Relaxed crystal structures

KAgC2 (P4/mmm), relaxed in r2SCAN:
{"group": "P4/mmm", "cell": {"a": 4.252, "c": 5.297}, "sites": [["K", "1a", 0, 0, 0], ["Ag", "1d", 0.5, 0.5, 0.5], ["C", "2h", 0.5, 0.5, 0.117]]}

LiAgBr2 (R-3m), relaxed in r2SCAN:
{"group": "R-3m", "cell": {"a": 3.993, "c": 19.699}, "sites": [["Ag", "3a", 0, 0, 0], ["Li", "3b", 0, 0, 0.5], ["Br", "6c", 0, 0, 0.245]]}

AgCuBr2 (P-4m2), relaxed in r2SCAN:
{"group": "P-4m2", "cell": {"a": 4.094, "c": 6.246}, "sites": [["Cu", "1a", 0, 0, 0], ["Ag", "1c", 0.5, 0.5, 0.5], ["Br", "2g", 0, 0.5, 0.2172]]}

AgCuI2 (P-4m2), relaxed in r2SCAN:
{"group": "P-4m2", "cell": {"a": 4.394, "c": 6.462}, "sites": [["Cu", "1a", 0, 0, 0], ["Ag", "1c", 0.5, 0.5, 0.5], ["I", "2g", 0, 0.5, 0.2224]]}

NaAgBr2 (R-3m), relaxed in r2SCAN:
{"group": "R-3m", "cell": {"a": 4.174, "c": 20.086}, "sites": [["Ag", "3a", 0, 0, 0], ["Na", "3b", 0, 0, 0.5], ["Br", "6c", 0, 0, 0.2525]]}

LiAgCl2 (P4/mmm), relaxed in r2SCAN:
{"group": "P4/mmm", "cell": {"a": 3.832, "c": 5.43}, "sites": [["Ag", "1a", 0, 0, 0], ["Li", "1d", 0.5, 0.5, 0.5], ["Cl", "1c", 0.5, 0.5, 0], ["Cl", "1b", 0, 0, 0.5]]}

LiAgBr2 (P4/mmm), relaxed in r2SCAN:
{"group": "P4/mmm", "cell": {"a": 4.028, "c": 5.701}, "sites": [["Ag", "1a", 0, 0, 0], ["Li", "1d", 0.5, 0.5, 0.5], ["Br", "1c", 0.5, 0.5, 0], ["Br", "1b", 0, 0, 0.5]]}

NaAgI2 (P3m1), relaxed in r2SCAN:
{"group": "P3m1", "cell": {"a": 4.631, "c": 7.581}, "sites": [["Na", "1a", 0, 0, 0.01], ["I", "1b", "1/3", "2/3", 0.2075], ["I", "1c", "2/3", "1/3", 0.7248], ["Ag", "1b", "1/3", "2/3", 0.5723]]}

NaAgBr2 (P4/mmm), relaxed in r2SCAN:
{"group": "P4/mmm", "cell": {"a": 4.136, "c": 5.846}, "sites": [["Ag", "1a", 0, 0, 0], ["Na", "1d", 0.5, 0.5, 0.5], ["Br", "1c", 0.5, 0.5, 0], ["Br", "1b", 0, 0, 0.5]]}

LiAgI2 (P4/mmm), relaxed in r2SCAN:
{"group": "P4/mmm", "cell": {"a": 4.31, "c": 6.105}, "sites": [["Ag", "1a", 0, 0, 0], ["Li", "1d", 0.5, 0.5, 0.5], ["I", "1c", 0.5, 0.5, 0], ["I", "1b", 0, 0, 0.5]]}
